CaAgGaSe2S (P1)

CaAgGaSe2S was derived from MgAgGaSe3 (Cm; itself a constructed crystal) by replacing 33.3% of the Se by S in an ordered pattern, then replacing Mg by Ca.

How was it computed?
HSE06: hybrid DFT (our DFT code), gave the structure
G0W0@r2SCAN: many-body GW (VASP), at the HSE06 geometry

Computing times, on virtual CPUs of a shared AMD EPYC server
Method | k-points | One run
HSE06 (our DFT code) | 5×5×5 | 2.4 min on 8 CPUs
r2SCAN (our DFT code) | 5×5×5 | 4.5 min on 2 CPUs
G0W0@r2SCAN (VASP) | 2×2×2 | not given
One run is the wall time to compute the 12-atom cell from scratch, at fixed geometry with those k-points, plus any analysis of its bands, orbitals and charges, which differs between methods.

An atom moved by 0.9 Å as the cell relaxed, so its bonds may not be those that it was built with. The cell's proportions changed by 36% as it relaxed. The G0W0@r2SCAN gap is rough, as its basis and k-mesh aren't fully converged. The formation energy's elemental references include the S8 molecule.

Where are the atoms?
The crystal is triclinic (P1). Its primitive cell in extended XYZ format, in Å:
12
Lattice="6.9342 -2.7667 -0.1414 3.759 0.9966 5.4213 -2.21 -4.0632 6.2732" pbc="T T T"
Ca 6.92 -1.968 3.391
Ca 0.461 -3.059 3.86
Ga 1.538 -4.599 7.996
Ga 7.877 -3.486 7.391
Se 7.595 -5.369 9.021
Se 3.357 -2.495 3.235
Se 3.261 -0.426 7.092
Se 0.288 -4.899 6.025
S 3.757 -4.331 7.689
S 6.691 -3.783 5.495
Ag 4.922 -6.081 6.074
Ag 4.425 -2.478 5.739

What does the calculation predict?
Property | HSE06 | G0W0@r2SCAN
Band gap (eV) | 2.19 | 2.42
Formation energy (eV/atom) | −1.078 | n/a
Volume per atom (Å³) | 24.69 | n/a

In HSE06 the gap is indirect. Local-orbital LDA in the program CP2K disagrees on the band gap, giving 0.92 eV. LDA in the program VASP disagrees on the band gap, giving 0.98 eV.

What is known of its stability?
At 0 K, the machine-learned potential PET-OMat-S finds no imaginary vibration in a supercell of 24 atoms.